Relaxed crystal structures

P2Te3 (R-3m), relaxed in HSE06+D3:
{"group": "R-3m", "cell": {"a": 3.847, "c": 27.784}, "sites": [["P", "6c", 0, 0, 0.3949], ["Te", "3a", 0, 0, 0], ["Te", "6c", 0, 0, 0.2171]]}

Sb2Se3 (R-3m), relaxed in HSE06+D3:
{"group": "R-3m", "cell": {"a": 3.973, "c": 27.909}, "sites": [["Sb", "6c", 0, 0, 0.3996], ["Se", "3a", 0, 0, 0], ["Se", "6c", 0, 0, 0.212]]}

As2Se3 (R-3m), relaxed in HSE06+D3:
{"group": "R-3m", "cell": {"a": 3.718, "c": 27.102}, "sites": [["As", "6c", 0, 0, 0.3969], ["Se", "3a", 0, 0, 0], ["Se", "6c", 0, 0, 0.2166]]}

As2Se3 (P21/c), relaxed in HSE06+D3:
{"group": "P2_1/c", "cell": {"a": 4.108, "b": 9.628, "c": 12.639, "beta": 108.42}, "sites": [["As", "4e", 0.0992, 0.1718, 0.4892], ["As", "4e", 0.3625, 0.1945, 0.762], ["Se", "4e", 0.1248, 0.615, 0.5984], ["Se", "4e", 0.3197, 0.0853, 0.3449], ["Se", "4e", 0.4316, 0.7003, 0.3798]]}

Sb2S3 (R-3m), relaxed in HSE06+D3:
{"group": "R-3m", "cell": {"a": 3.841, "c": 27.004}, "sites": [["Sb", "6c", 0, 0, 0.3994], ["S", "3a", 0, 0, 0], ["S", "6c", 0, 0, 0.2148]]}
